Relaxed surfaces of Tl5Ir3O14 (R-3m)

Miller indices refer to the conventional cell with roughly a = 7.3 Å, c = 18.3 Å. A slab's termination, or an adsorbate's site, needn't be the most stable one. Unless it was free, the lattice is the bulk crystal's, which may come from another functional.

A (0001) slab (6 Ir, 28 O and 10 Tl atoms), relaxed in r2SCAN with the first 22 atoms held:
44
Lattice="7.2209 0 0 -3.6104 6.2535 0 0 0 26.6029" pbc="T T F"
O 0 1.697 11.109
O -2.141 5.405 11.109
O 2.141 5.405 11.109
Ir 1.805 1.042 11.182
Ir 5.416 1.042 11.182
Tl 0 4.169 11.182
Ir 3.61 4.169 11.182
O 3.61 0.388 11.254
O 2.141 2.933 11.254
O 5.08 2.933 11.254
O 1.759 1.016 13.196
O 5.462 1.016 13.196
O 3.61 4.222 13.196
O 0 4.169 13.407
Tl 0 0 14.285
Tl 3.61 0 14.285
Tl -1.805 3.127 14.285
Tl 1.805 3.127 14.285
O 3.61 2.084 15.163
O 0 2.031 15.374
O -1.852 5.238 15.374
O 1.852 5.238 15.374
O 0 0 7.184
Tl 3.61 2.084 7.778
O 0 4.169 8.113
Tl 0 1.962 8.261
Tl -1.912 5.273 8.261
Tl 1.912 5.273 8.261
O 1.9 1.097 9.198
O 5.321 1.097 9.198
O 3.61 4.06 9.198
O -1.514 3.295 17.036
O 1.514 3.295 17.036
O 0 5.917 17.036
Ir 0 2.1 17.415
Tl 3.61 2.084 17.402
Ir -1.792 5.203 17.415
Ir 1.792 5.203 17.415
O 1.453 0.839 17.469
O 5.768 0.839 17.469
O 3.61 4.576 17.469
O 0 2.606 19.086
O -1.353 4.95 19.086
O 1.353 4.95 19.086

A (0001) slab (12 Ir, 56 O and 20 Tl atoms), relaxed in r2SCAN with the first 44 atoms held:
88
Lattice="7.2209 0 0 0 12.5069 0 0 0 26.8136" pbc="T T F"
O 1.469 3.321 11.32
O 5.751 3.321 11.32
O 0 5.866 11.32
O 2.141 9.574 11.32
O 5.08 9.574 11.32
O 3.61 12.119 11.32
Ir 0 2.084 11.392
Tl 3.61 2.084 11.392
Ir 1.805 5.211 11.392
Ir 5.416 5.211 11.392
Tl 0 8.338 11.392
Ir 3.61 8.338 11.392
Ir 1.805 11.465 11.392
Ir 5.416 11.465 11.392
O 1.469 0.848 11.464
O 5.751 0.848 11.464
O 3.61 4.557 11.464
O 2.141 7.102 11.464
O 5.08 7.102 11.464
O 0 10.81 11.464
O 0 2.138 13.407
O 1.759 5.184 13.407
O 5.462 5.184 13.407
O 3.61 8.391 13.407
O 1.852 11.438 13.407
O 5.369 11.438 13.407
O 3.61 2.084 13.617
O 0 8.338 13.617
Tl 1.805 1.042 14.496
Tl 5.416 1.042 14.496
Tl 0 4.169 14.496
Tl 3.61 4.169 14.496
Tl 1.805 7.296 14.496
Tl 5.416 7.296 14.496
Tl 0 10.422 14.496
Tl 3.61 10.422 14.496
O 0 0 15.374
O 3.61 6.253 15.374
O 1.759 3.153 15.585
O 5.462 3.153 15.585
O 0 6.2 15.585
O 1.852 9.407 15.585
O 5.369 9.407 15.585
O 3.61 12.453 15.585
O 1.789 1.072 7.278
O 5.432 1.072 7.278
O 0 4.17 7.437
O 0 10.396 7.383
O 3.61 10.426 7.394
Tl 3.61 0.072 8.076
Tl 3.61 6.287 8.091
Tl 0 12.499 8.066
Tl 1.686 3.011 8.349
Tl 5.535 3.011 8.349
Tl 1.821 9.579 8.389
Tl 5.4 9.579 8.389
Tl 0 6.017 8.566
O 0 8.103 8.947
O 3.61 2.322 9.141
O 0 1.975 9.42
O 1.912 5.177 9.388
O 5.309 5.177 9.388
O 3.61 8.307 9.383
O 1.768 11.574 9.418
O 5.453 11.574 9.418
O 2.12 1.229 17.283
O 5.101 1.229 17.283
O 3.61 3.831 17.303
O 0 10.076 17.266
Ir 0 6.239 17.503
Ir 1.838 9.403 17.511
Ir 5.383 9.403 17.511
O 1.452 7.516 17.559
O 5.769 7.516 17.559
Tl 0 12.493 17.615
Ir 3.61 0.042 17.689
O 0 2.491 17.673
Ir 1.82 3.123 17.657
Ir 5.401 3.123 17.657
O 1.438 4.986 17.68
O 5.783 4.986 17.68
Tl 3.61 6.265 17.701
O 2.194 11.267 17.717
O 5.026 11.267 17.717
O 3.61 8.792 17.947
O 2.185 2.893 19.348
O 5.036 2.893 19.348
O 3.61 0.468 19.38

A (10-11) slab (6 Ir, 28 O and 10 Tl atoms), relaxed in r2SCAN with the first 18 atoms held:
44
Lattice="7.2209 0 0 -3.6104 6.5475 0 0 0 25.0569" pbc="T T F"
O 0 1.006 10.715
O -1.759 3.201 10.697
O 1.759 3.201 10.697
Ir 1.805 1.283 11.313
Ir 5.416 1.283 11.313
Tl 0 4.557 11.313
Tl 3.61 4.557 11.313
O 3.61 1.56 11.91
O -1.759 5.912 11.929
O 1.759 5.912 11.929
O 1.469 1.816 13.128
O 5.751 1.816 13.128
O 0 4.171 13.585
O 3.61 4.388 13.568
Ir 0 2.278 14.277
Tl 3.61 2.278 14.277
Tl -1.805 5.552 14.277
Tl 1.805 5.552 14.277
O -1.403 6.252 7.23
O 1.403 6.252 7.23
O 3.61 2.172 7.71
O 0 2.361 7.743
Ir 3.61 0.232 8.277
Tl 0 0.304 8.287
Tl -1.814 3.494 8.336
Tl 1.814 3.494 8.336
O 3.61 4.804 8.991
O 0 4.921 9.038
O 2.221 0.742 9.543
O 5 0.742 9.543
O 3.61 0.143 14.916
O 0 0.412 14.994
O -1.528 2.838 15.355
O 1.528 2.838 15.355
O 3.61 2.74 16.668
O -1.978 5.113 16.706
O 1.978 5.113 16.706
Tl 0 0.05 17.249
Ir -1.751 3.207 17.193
Ir 1.751 3.207 17.193
Tl 3.61 0.052 17.371
O 0 3.699 17.8
O 1.598 1.505 17.979
O 5.623 1.505 17.979

A (11-20) slab (9 Ir, 42 O and 15 Tl atoms), relaxed in r2SCAN with the first 22 atoms held:
66
Lattice="7.4769 0 0 0.5033 10.3823 0 0 0 23.7618" pbc="T T F"
O 3.109 1.066 10.81
O 4.871 9.316 10.81
O 0.338 1.45 11.1
Ir 1.995 2.596 11.146
Tl 5.734 2.596 11.146
Tl 2.247 7.787 11.146
Ir 5.985 7.787 11.146
O 7.643 8.932 11.1
O 3.652 3.741 11.192
O 4.328 6.641 11.192
O 0.881 4.125 11.482
O 7.099 6.257 11.482
Tl 0 0 12.951
Tl 3.738 0 12.951
O 5.586 1.241 12.951
O 2.3 2.012 12.951
O 6.027 4.112 12.951
Ir 0.252 5.191 12.951
Tl 3.99 5.191 12.951
O 1.954 6.27 12.951
O 5.68 8.37 12.951
O 2.395 9.142 12.951
O 2.916 3.219 6.456
O 5.064 7.163 6.456
Tl 5.621 2.426 7.187
Tl 2.36 7.956 7.187
O 0.581 1.224 7.335
O 0.366 3.753 7.294
O 7.614 6.629 7.294
O 7.399 9.158 7.335
Ir 1.769 2.564 7.584
Ir 6.211 7.818 7.584
O 3.113 1.236 8.091
O 4.867 9.146 8.091
Tl 0.252 5.191 9.136
Tl 0 0 9.344
Ir 3.738 0 9.35
O 1.78 3.318 9.283
O 5.715 4.039 9.288
O 2.265 6.344 9.288
O 6.2 7.065 9.283
O 5.498 1.018 9.37
O 2.482 9.364 9.37
Tl 3.99 5.191 9.468
O 0.797 4.069 14.423
O 7.183 6.314 14.423
O 3.648 3.676 14.626
O 4.333 6.707 14.626
Tl 5.882 2.727 14.744
Tl 2.098 7.655 14.744
Ir 1.96 2.594 14.809
Ir 6.02 7.789 14.809
O 0.341 1.465 14.892
O 7.639 8.917 14.892
O 3.145 1.022 15.093
O 4.835 9.36 15.093
Tl 3.99 5.191 16.403
O 5.753 4.053 16.55
Tl 0.252 5.191 16.482
O 2.227 6.329 16.55
Ir 3.738 0 16.556
O 1.815 3.167 16.566
O 6.166 7.216 16.566
Tl 0 0 16.964
O 4.967 0.854 17.45
O 3.013 9.528 17.45

A (20-25) slab (15 Ir, 70 O and 25 Tl atoms), relaxed in r2SCAN with the first 40 atoms held:
110
Lattice="7.2209 0 0 -3.6104 16.2087 0 0 0 26.7456" pbc="T T F"
O 3.61 9.617 11.48
O 1.469 1.886 11.926
O 5.751 1.886 11.926
O 3.61 12.855 11.989
O 1.852 4.607 12.145
O 5.369 4.607 12.145
O 0 12.66 12.084
Tl 0 6.094 12.223
Tl 3.61 6.094 12.223
Tl -1.805 14.198 12.223
Tl 1.805 14.198 12.223
O 1.852 7.581 12.3
O 5.369 7.581 12.3
O 3.61 15.737 12.362
O -1.469 10.301 12.52
O 1.469 10.301 12.52
O 0 15.541 12.456
O 3.61 2.571 12.965
Ir 1.805 3.047 13.42
Ir 5.416 3.047 13.42
Ir 0 11.151 13.42
Tl 3.61 11.151 13.42
O 0 3.523 13.875
O -1.469 12.001 14.32
O 1.469 12.001 14.32
O 0 6.762 14.384
O 3.61 6.566 14.478
O -1.852 14.722 14.54
O 1.852 14.722 14.54
Tl 0 0 14.617
Tl 3.61 0 14.617
Tl -1.805 8.104 14.617
Tl 1.805 8.104 14.617
O 1.759 1.487 14.695
O 5.462 1.487 14.695
O 0 9.643 14.756
O 2.141 4.207 14.914
O 5.08 4.207 14.914
O 3.61 9.447 14.851
O 3.61 12.686 15.36
O 3.61 8.01 7.104
O -1.273 15.597 7.167
O 1.273 15.597 7.167
O 0 8.829 7.29
O 3.61 11.026 7.45
Tl -2.005 9.546 7.545
Tl 2.005 9.546 7.545
O 2.147 5.774 8.05
O 5.074 5.774 8.05
O 3.61 14.628 8.432
Ir 3.61 6.772 8.637
Tl 0 7.008 8.623
Ir -1.788 15.153 8.738
Ir 1.788 15.153 8.738
O -1.678 13.394 9.326
O 1.678 13.394 9.326
O 2.226 7.977 9.446
O 4.995 7.977 9.446
Tl 3.61 12.081 9.464
O 3.61 2.732 9.607
O 0 15.376 9.552
O 0 2.554 9.669
O -1.755 10.628 9.697
O 1.755 10.628 9.697
Tl 1.813 4.025 9.777
Tl 5.408 4.025 9.777
Tl 0 11.934 9.986
O 1.488 0.176 10.081
O 5.733 0.176 10.081
O 0 5.421 10.106
O 3.61 5.524 10.134
O 0 8.626 10.565
Ir 0 1.087 10.988
Tl 3.61 1.096 11.014
Ir -1.817 9.113 11.024
Ir 1.817 9.113 11.024
Tl 0 4.937 15.819
Ir 3.61 5.066 15.818
Ir -1.831 13.19 15.827
Ir 1.831 13.19 15.827
O 0 13.656 16.244
O 0 0.481 16.699
O 2.088 5.966 16.662
O 5.133 5.966 16.662
O 3.61 0.751 16.754
Tl 0 10.524 16.887
Tl 1.78 1.978 17.003
Tl 5.441 1.978 17.003
O -1.803 11.676 17.119
O 1.803 11.676 17.119
Tl 3.61 10.186 17.2
O 3.61 3.641 17.255
O -2.244 14.366 17.311
O 2.244 14.366 17.311
O 0 3.278 17.38
O -1.495 8.891 17.532
O 1.495 8.891 17.532
O 0 6.429 17.794
Ir 1.825 7.151 18.042
Ir 5.396 7.151 18.042
Tl 0 15.182 18.249
O 3.61 7.875 18.255
Ir 3.61 15.32 18.285
O 1.403 0.245 18.809
O 5.818 0.245 18.809
O 1.901 6.296 19.636
O 5.32 6.296 19.636
Tl 3.61 4.406 19.707
Tl 0 4.649 19.708
O 3.61 14.309 19.697

A (21-31) slab (15 Ir, 70 O and 25 Tl atoms), relaxed in r2SCAN with the first 44 atoms held:
110
Lattice="7.4769 0 0 -2.9834 15.9865 0 0 0 26.0783" pbc="T T F"
O 3.652 3.226 10.868
O -1.533 11.165 10.928
Ir 1.995 2.121 11.172
Tl 5.734 2.121 11.172
Tl 0.503 10.114 11.172
Ir 4.242 10.114 11.172
O 2.54 9.063 11.415
O 0.338 1.015 11.475
O 3.109 0.707 11.844
O -1.187 7.017 11.89
O 2.099 6.266 12.064
O 4.156 14.177 12.13
Tl 0.252 5.057 12.344
Tl 3.99 5.057 12.344
Tl -1.24 13.05 12.344
Ir 2.498 13.05 12.344
O 1.384 14.616 12.326
O 3.612 11.485 12.362
O 5.881 3.848 12.624
O 0.841 11.924 12.558
O 1.69 3.097 12.798
O 4.871 9.407 12.844
O 0.166 9.099 13.213
O 5.441 1.051 13.273
Tl 0 0 13.516
Ir 3.738 0 13.516
Ir -1.492 7.993 13.516
Tl 2.247 7.993 13.516
O 4.328 6.888 13.82
O -0.947 14.935 13.76
O -0.378 6.579 14.189
O 2.804 12.889 14.234
O -1.388 12.138 14.409
O 3.652 4.063 14.475
O 3.109 1.371 14.707
Ir 1.995 2.936 14.689
Tl 5.734 2.936 14.689
O 0.881 4.502 14.67
Tl 0.503 10.929 14.689
Tl 4.242 10.929 14.689
O 0.338 1.81 14.902
O 2.395 9.721 14.969
O 5.68 8.969 15.143
O 1.384 15.28 15.189
O 1.099 0.539 6.722
O 3.537 2.618 7.213
O 2.562 11.066 7.213
Tl 5.869 1.333 7.334
O -1.307 10.357 7.471
O 3.63 0.1 7.7
Ir 2.279 1.385 7.667
O 0.956 2.896 7.711
Tl 4.408 9.114 7.718
Tl 0.747 9.549 7.697
O 2.466 8.215 7.965
O 1.47 13.489 8.037
O 5.752 7.162 8.138
O 4.195 13.231 8.388
O 2.008 5.219 8.604
Ir 2.499 12.2 8.699
Tl 4.054 4.333 8.836
Tl -1.336 12.172 8.799
Ir 0.375 4.207 8.888
O 6.058 3.338 8.991
O 0.818 11.258 9.224
O 2.218 1.051 9.491
O 3.544 10.933 9.626
O 5.71 0.391 9.714
O 0.182 8.316 9.808
Tl 0.833 15.152 9.849
Tl 2.245 7.167 9.932
O -0.259 5.651 10.014
Ir 6.032 7.186 9.973
O 4.887 8.736 9.982
Tl 4.335 14.925 10.004
O 4.376 6.093 10.241
O -1.071 13.984 10.214
O 2.353 13.324 10.4
O 0.774 3.514 10.597
O 4.177 14.889 15.497
O 2.027 6.839 15.605
Tl -1.061 13.977 15.802
Ir 0.293 5.863 15.859
Tl 4.02 5.875 15.882
Ir 2.508 13.879 15.874
O 6.009 4.88 16.092
O 0.869 12.778 16.251
O 3.809 12.472 16.522
O 2.216 2.589 16.642
O 5.825 1.913 16.833
Tl 0.033 0.667 16.92
O -0.275 7.353 16.926
Ir -1.599 8.744 16.978
O 4.492 10.182 16.955
Tl 3.88 0.707 17.156
O -1.168 15.612 17.318
O 0.998 4.958 17.366
Tl 2.108 8.68 17.418
O 2.284 14.786 17.536
O 4.61 7.621 17.604
O -0.399 9.816 17.751
Ir 2.275 3.671 18.129
O 3.546 4.971 18.075
Ir 4.132 11.657 18.17
Tl 5.914 3.909 18.474
O 3.627 2.48 18.672
O 2.684 10.823 18.829
Tl 0.787 12.692 18.773
O -2.284 12.433 19.264
O 1.12 3.312 19.376

A (10-14) slab (9 Ir, 42 O and 15 Tl atoms), relaxed in r2SCAN with the first 26 atoms held:
66
Lattice="7.2209 0 0 0 10.3945 0 0 0 27.2501" pbc="T T F"
O 1.852 3.551 11.201
O 5.369 3.551 11.201
O 1.469 0.854 11.614
O 5.751 0.854 11.614
O 3.61 1.759 12.468
O 0 9.053 12.582
O 3.61 8.885 12.719
Ir 1.805 2.327 12.801
Ir 5.416 2.327 12.801
Tl 1.805 7.524 12.801
Tl 5.416 7.524 12.801
O 0 6.164 12.883
O 3.61 5.995 13.02
O 0 2.895 13.134
O 2.141 3.801 13.988
O 5.08 3.801 13.988
O 1.759 1.103 14.401
O 5.462 1.103 14.401
Tl 0 4.835 14.668
Ir 3.61 4.835 14.668
Tl 0 10.032 14.668
Tl 3.61 10.032 14.668
O 1.759 8.568 14.935
O 5.462 8.568 14.935
O 2.141 5.87 15.348
O 5.08 5.87 15.348
Tl 3.61 9.557 6.859
O 1.778 7.945 7.409
O 5.443 7.945 7.409
O 0 3.623 8.849
O 3.61 1.397 9.022
O 0 0.694 9.235
Tl 1.638 2.237 9.239
Tl 5.583 2.237 9.239
O 0 6.975 9.224
Ir 1.789 7.701 9.161
Ir 5.432 7.701 9.161
O 3.61 8.482 9.203
O 2.114 6.108 10.048
O 5.107 6.108 10.048
O 1.526 9.085 10.347
O 5.695 9.085 10.347
Tl 0 5.047 10.617
Tl 3.61 10.3 10.904
Ir 0 10.158 10.96
Tl 3.61 4.83 11.16
O 0 6.803 16.159
O 3.61 3.684 16.305
O 0 3.421 16.411
Tl 1.773 2.154 16.475
Tl 5.448 2.154 16.475
Ir 1.796 7.352 16.547
Ir 5.425 7.352 16.547
O 0 0.597 16.589
O 3.61 0.894 16.565
O 3.61 8.077 16.677
O 1.414 8.944 17.635
O 5.807 8.944 17.635
O 2.02 6.418 18.069
O 5.201 6.418 18.069
Tl 3.61 9.881 18.376
Ir 0 10.013 18.429
Tl 3.61 4.681 18.608
O 1.389 0.822 18.722
O 5.832 0.822 18.722
O 0 9.208 19.954

A (02-21) slab (12 Ir, 56 O and 20 Tl atoms), relaxed in r2SCAN with the first 33 atoms held:
88
Lattice="7.2209 0 0 -3.6104 12.5874 0 0 0 26.1607" pbc="T T F"
O 2.141 2.504 10.905
O 5.08 2.504 10.905
O 0 8.701 11.479
O 0 0.176 11.768
O -1.852 6.682 11.776
O 1.852 6.682 11.776
O 3.61 0.375 11.855
Tl 0 2.37 12.136
Ir 3.61 2.37 12.136
Ir -1.805 8.664 12.136
Ir 1.805 8.664 12.136
O 3.61 4.366 12.417
O 0 4.565 12.505
O -1.759 10.646 12.496
O 1.759 10.646 12.496
O 3.61 8.627 12.794
O 2.141 2.237 13.367
O 5.08 2.237 13.367
Tl 1.805 5.258 13.678
Tl 5.416 5.258 13.678
Tl 0 11.552 13.678
Tl 3.61 11.552 13.678
O -1.469 8.28 13.989
O 1.469 8.28 13.989
O 0 1.89 14.562
O 3.61 5.952 14.851
O 0 6.15 14.939
O -1.759 12.457 14.86
O 1.759 12.457 14.86
Ir 1.805 1.852 15.22
Ir 5.416 1.852 15.22
Ir 0 8.146 15.22
Tl 3.61 8.146 15.22
Tl 3.61 12.552 7.285
Tl 3.61 0.315 7.379
O 1.187 3.31 7.416
O 6.034 3.31 7.416
Tl 1.832 6.173 7.381
Tl 5.389 6.173 7.381
O -2.226 9.318 7.79
O 2.226 9.318 7.79
O 3.61 2.778 8.531
O 1.67 0.953 8.772
O 5.551 0.953 8.772
O 0 7.083 8.763
O 3.61 7.203 8.761
Ir 1.771 2.897 9.048
Ir 5.45 2.897 9.048
Ir 3.61 9.146 8.957
Tl 0 9.146 9.083
O 3.61 11.138 9.319
O 0 11.233 9.445
O 1.895 4.846 9.473
O 5.326 4.846 9.473
O 0 3.01 9.824
O -2.231 9.016 10.314
O 2.231 9.016 10.314
Tl -1.825 12.042 10.537
Tl 1.825 12.042 10.537
Tl 0 5.742 10.562
Tl 3.61 5.819 10.595
O 0 10.152 15.571
O 1.728 3.753 15.667
O 5.493 3.753 15.667
O 3.61 10.333 15.663
O 3.61 1.773 15.884
O -1.496 8.142 16.533
O 1.496 8.142 16.533
Tl 3.61 4.498 16.792
Tl -1.795 11.201 16.77
Tl 1.795 11.201 16.77
O 1.443 1.171 17.043
O 5.778 1.171 17.043
O 3.61 7.182 17.336
Tl 0 4.097 17.352
O 1.88 5.454 18.029
O 5.341 5.454 18.029
O 0 11.804 18.024
Ir -1.807 7.261 18.142
Ir 1.807 7.261 18.142
O 3.61 11.959 18.141
Ir 0 1.263 18.309
Tl 3.61 1.26 18.265
O 3.61 3.202 18.593
O 0 6.941 18.636
O -2.341 8.159 19.501
O 2.341 8.159 19.501
O 0 2.027 19.82

A (11-23) slab (12 Ir, 56 O and 20 Tl atoms), relaxed in r2SCAN with the first 38 atoms held:
88
Lattice="7.4769 0 0 3.4868 12.011 0 0 0 27.4947" pbc="T T F"
Tl 0 0 11.374
Ir 3.738 0 11.374
Tl 1.743 6.006 11.374
Ir 5.482 6.006 11.374
O 5.787 7.886 11.628
O 6.596 10.225 11.7
O 1.891 3.792 11.815
O 3.824 9.798 11.921
O 8.927 11.545 12.347
O 7.139 5.552 12.427
Tl 3.738 3.256 12.934
Tl 7.477 3.256 12.934
O 4.368 5.647 12.898
Ir 5.482 9.261 12.934
Tl 9.22 9.261 12.934
O 3.109 0.864 12.97
O 0.338 0.959 13.442
O 2.036 6.978 13.522
O 7.139 8.725 13.947
O 5.586 2.72 14.053
O 4.368 8.298 14.168
O 5.177 10.637 14.241
Ir 1.995 0.506 14.495
Tl 5.734 0.506 14.495
Ir 3.738 6.512 14.495
Tl 7.477 6.512 14.495
O 2.3 2.386 14.749
O 3.109 4.726 14.821
O 9.368 10.304 14.936
O 7.815 4.299 15.042
O 3.652 0.053 15.548
O 5.441 6.045 15.468
O 0.881 0.148 16.019
Ir 1.995 3.762 16.055
Tl 5.734 3.762 16.055
O 3.109 7.376 16.091
Tl 3.738 9.767 16.055
Tl 7.477 9.767 16.055
O 6.804 5.579 6.82
O 8.944 11.523 6.769
Tl 3.774 5.516 7.898
Tl 5.495 11.322 7.88
Ir 7.489 5.388 8.37
O 1.596 4.466 8.477
O 9.159 9.448 8.512
Ir 9.153 11.324 8.456
O 8.562 6.881 8.582
O 5.79 1.201 8.824
O 6.764 3.686 8.789
O 5.361 9.108 8.789
O 3.947 3.27 8.899
O 3.344 11.155 9.205
O 7.714 11.126 9.617
O 6.515 6.306 9.711
Tl 7.268 8.619 9.654
Tl 1.925 2.584 9.798
Tl 3.526 8.662 9.821
Ir 5.495 2.72 9.87
O 3.795 6.408 10.332
O 2.044 0.399 10.403
O 7.175 2.18 10.909
O 9.014 8.222 11.015
O 4.295 1.808 11.072
O 5.252 4.109 11.133
O 7.823 7.451 16.444
O 6.006 1.356 16.698
O 3.681 3.28 17.064
O 8.272 2.83 17.227
O 5.6 9.151 17.171
O 1.825 5.185 17.426
Tl 3.925 1.101 17.557
Tl 5.799 7.024 17.609
Ir 9.429 7.136 17.613
O 9.484 9.135 17.604
Ir 0.321 1.024 17.688
O 3.379 11.113 18.138
O 5.852 4.909 18.315
O 7.769 10.909 18.268
O 1.995 0.582 18.475
O 3.607 6.888 18.653
O 8.204 7.04 18.946
Tl 3.72 4.687 19.014
O 6.999 1.805 19.141
Ir 9.384 10.455 19.064
Tl 7.862 4.068 19.155
Tl 5.588 10.299 19.562
O 2.24 3.897 20.217
O 9.434 10.33 20.747
